Relaxed structures: R-3m Y2C(0001) on P3121 Te(10-10)

12 cells of Y2C(0001) on 5 of Te(10-10), with [2-1-10] along [2-423]; the film is strained by +1.9% and −3.7% in the plane and +0.9% along its normal. The learned potential PET-MAD placed the film on the substrate, for up to three pairs of terminations. DFT then relaxed up to 6 Å on each side of the interface, with the rest of the substrate held and the rest of the film rigid, and the same atoms of each slab alone.

The interface (24 C, 90 Te and 48 Y atoms), relaxed in r2SCAN+rVV10:
162
Lattice="-8.9331 5.9503 0 -4.4666 -11.9007 0 0 0 46.08" pbc="T T F"
Te -10.651 -6.063 6.53
Te -6.184 -6.063 6.53
Te -10.651 -0.113 6.53
Te -6.185 -0.113 6.53
Te -1.718 -0.113 6.53
Te -12.331 -4.049 7.443
Te -7.864 -4.049 7.443
Te -3.398 -4.049 7.443
Te -7.864 1.902 7.443
Te -3.398 1.902 7.443
Te -6.116 -8.024 8.555
Te -10.583 -2.074 8.555
Te -6.116 -2.074 8.555
Te -1.65 -2.074 8.555
Te -6.116 3.876 8.555
Te -12.827 -5.965 10.451
Te -8.361 -5.965 10.451
Te -3.894 -5.965 10.451
Te -8.361 -0.014 10.451
Te -3.894 -0.014 10.451
Te -5.651 -9.917 11.464
Te -10.118 -3.967 11.464
Te -5.651 -3.967 11.464
Te -10.118 1.983 11.464
Te -5.651 1.983 11.464
Te -8.341 -7.934 12.49
Te -3.874 -7.934 12.49
Te -8.341 -1.983 12.49
Te -3.874 -1.983 12.49
Te -8.341 3.967 12.49
Te -10.574 -5.95 14.306
Te -6.107 -5.95 14.306
Te -10.574 0 14.306
Te -6.107 0 14.306
Te -1.641 0 14.306
Te -12.351 -3.967 15.332
Te -7.885 -3.967 15.332
Te -3.418 -3.967 15.332
Te -7.885 1.983 15.332
Te -3.418 1.983 15.332
Te -6.107 -7.934 16.358
Te -10.574 -1.983 16.358
Te -6.107 -1.983 16.358
Te -1.641 -1.983 16.358
Te -6.107 3.967 16.358
Te -12.807 -5.95 18.174
Te -8.341 -5.95 18.174
Te -3.874 -5.95 18.174
Te -8.341 0 18.174
Te -3.874 0 18.174
Te -5.651 -9.917 19.2
Te -10.118 -3.967 19.2
Te -5.651 -3.967 19.2
Te -10.118 1.983 19.2
Te -5.651 1.983 19.2
Te -8.341 -7.934 20.227
Te -3.874 -7.934 20.227
Te -8.341 -1.983 20.227
Te -3.874 -1.983 20.227
Te -8.341 3.967 20.227
Te -10.574 -5.95 22.042
Te -6.107 -5.95 22.042
Te -10.574 0 22.042
Te -6.107 0 22.042
Te -1.641 0 22.042
Te -12.351 -3.967 23.069
Te -7.885 -3.967 23.069
Te -3.418 -3.967 23.069
Te -7.885 1.983 23.069
Te -3.418 1.983 23.069
Te -10.193 -7.455 24.265
Te -5.636 -7.344 24.331
Te -10.091 -1.386 24.342
Te -5.646 -1.383 24.335
Te -1.193 -1.43 24.307
Te -8.685 -5.205 25.33
Te -13.064 -5.176 25.381
Te -4.059 -5.145 25.4
Te -4.134 0.845 25.403
Te -8.639 0.848 25.462
Te -4.238 -7.369 28.209
Te -11.212 -3.534 28.166
Te -2.771 -2.563 28.203
Te -6.357 -2.175 28.228
Te -8.852 3.906 28.164
Te -10.115 -7.148 28.295
Te -6.727 -5.303 28.31
Te -5.844 0.786 28.332
Te -9.575 -0.047 28.436
Te -6.561 -10.377 28.476
Y -8.09 -7.112 30.55
Y -4.781 -5.553 30.644
Y -11.11 -5.187 30.63
Y -7.806 -3.596 30.614
Y -10.79 -1.631 30.609
Y -1.165 -0.617 30.577
Y -7.475 -0.177 30.632
Y -10.385 1.891 30.569
Y -7.033 3.277 30.568
Y -5.073 -9.075 30.656
Y -4.478 -2.053 30.677
Y -4.058 1.352 30.705
C -8.993 -5.295 31.945
C -5.998 -7.243 31.987
C -2.702 -5.743 31.997
C -5.682 -3.753 32.009
C -2.321 -2.271 32.046
C -8.664 -1.821 32.037
C -8.264 1.673 32.003
C -4.892 3.174 32.008
C -7.901 5.124 31.966
C -11.963 -3.327 32.073
C -5.266 -0.314 32.128
C -1.909 1.165 32.153
Y -4.297 -10.907 33.343
Y -7.259 -8.873 33.332
Y -3.922 -7.396 33.333
Y -10.26 -6.922 33.286
Y -6.92 -5.42 33.29
Y -3.572 -3.896 33.322
Y -9.892 -3.464 33.325
Y -9.55 0.049 33.318
Y -6.189 1.538 33.343
Y -9.157 3.52 33.291
Y -6.571 -1.943 33.362
Y -3.178 -0.451 33.393
Y -6.042 -7.178 36.747
Y -2.692 -5.69 36.747
Y -9.02 -5.194 36.747
Y -5.67 -3.706 36.747
Y -11.997 -3.211 36.747
Y -2.32 -2.219 36.747
Y -8.647 -1.723 36.747
Y -5.298 -0.235 36.747
Y -1.948 1.252 36.747
Y -8.275 1.748 36.747
Y -4.925 3.236 36.747
Y -7.903 5.219 36.747
C -4.304 -10.807 38.135
C -7.282 -8.824 38.135
C -3.932 -7.336 38.135
C -10.259 -6.841 38.135
C -6.909 -5.353 38.135
C -3.559 -3.865 38.135
C -9.887 -3.37 38.135
C -6.537 -1.882 38.135
C -3.187 -0.394 38.135
C -9.515 0.101 38.135
C -6.165 1.589 38.135
C -9.143 3.573 38.135
Y -5.176 -8.985 39.446
Y -8.154 -7.001 39.446
Y -4.804 -5.514 39.446
Y -11.132 -5.018 39.446
Y -7.782 -3.53 39.446
Y -4.432 -2.043 39.446
Y -10.76 -1.547 39.446
Y -1.082 -0.555 39.446
Y -7.41 -0.059 39.446
Y -4.06 1.428 39.446
Y -10.387 1.924 39.446
Y -7.037 3.412 39.446

The strained slab of R-3m Y2C(0001) alone (24 C and 48 Y atoms), relaxed in r2SCAN+rVV10:
72
Lattice="-8.9331 5.9503 0 -4.4666 -11.9007 0 0 0 22.4" pbc="T T F"
Y -5.184 -9.061 6.868
Y -8.161 -7.078 6.868
Y -4.811 -5.59 6.868
Y -11.139 -5.094 6.868
Y -7.789 -3.607 6.868
Y -4.439 -2.119 6.868
Y -10.767 -1.623 6.868
Y -1.089 -0.632 6.868
Y -7.417 -0.136 6.868
Y -4.067 1.352 6.868
Y -10.395 1.848 6.868
Y -7.045 3.335 6.868
C -6.056 -7.233 8.108
C -2.706 -5.745 8.108
C -9.034 -5.249 8.108
C -5.684 -3.762 8.108
C -12.011 -3.266 8.108
C -2.334 -2.274 8.108
C -8.661 -1.778 8.108
C -5.311 -0.291 8.108
C -1.961 1.197 8.108
C -8.289 1.693 8.108
C -4.939 3.18 8.108
C -7.917 5.164 8.108
Y -4.315 -10.871 9.552
Y -7.293 -8.888 9.552
Y -3.943 -7.4 9.552
Y -10.271 -6.904 9.552
Y -6.921 -5.417 9.552
Y -3.571 -3.929 9.552
Y -9.898 -3.433 9.552
Y -6.548 -1.946 9.552
Y -3.199 -0.458 9.552
Y -9.526 0.038 9.552
Y -6.176 1.525 9.552
Y -9.154 3.509 9.552
Y -6.018 -7.28 12.894
Y -2.668 -5.792 12.894
Y -8.996 -5.296 12.894
Y -5.646 -3.809 12.894
Y -11.973 -3.313 12.894
Y -2.296 -2.321 12.894
Y -8.623 -1.825 12.894
Y -5.274 -0.338 12.894
Y -1.924 1.15 12.894
Y -8.251 1.646 12.894
Y -4.901 3.133 12.894
Y -7.879 5.117 12.894
C -4.28 -10.91 14.282
C -7.257 -8.926 14.282
C -3.908 -7.439 14.282
C -10.235 -6.943 14.282
C -6.885 -5.455 14.282
C -3.535 -3.968 14.282
C -9.863 -3.472 14.282
C -6.513 -1.984 14.282
C -3.163 -0.497 14.282
C -9.491 -0.001 14.282
C -6.141 1.487 14.282
C -9.119 3.47 14.282
Y -5.152 -9.087 15.593
Y -8.13 -7.104 15.593
Y -4.78 -5.616 15.593
Y -11.108 -5.12 15.593
Y -7.758 -3.632 15.593
Y -4.408 -2.145 15.593
Y -10.736 -1.649 15.593
Y -1.058 -0.657 15.593
Y -7.386 -0.162 15.593
Y -4.036 1.326 15.593
Y -10.363 1.822 15.593
Y -7.014 3.309 15.593
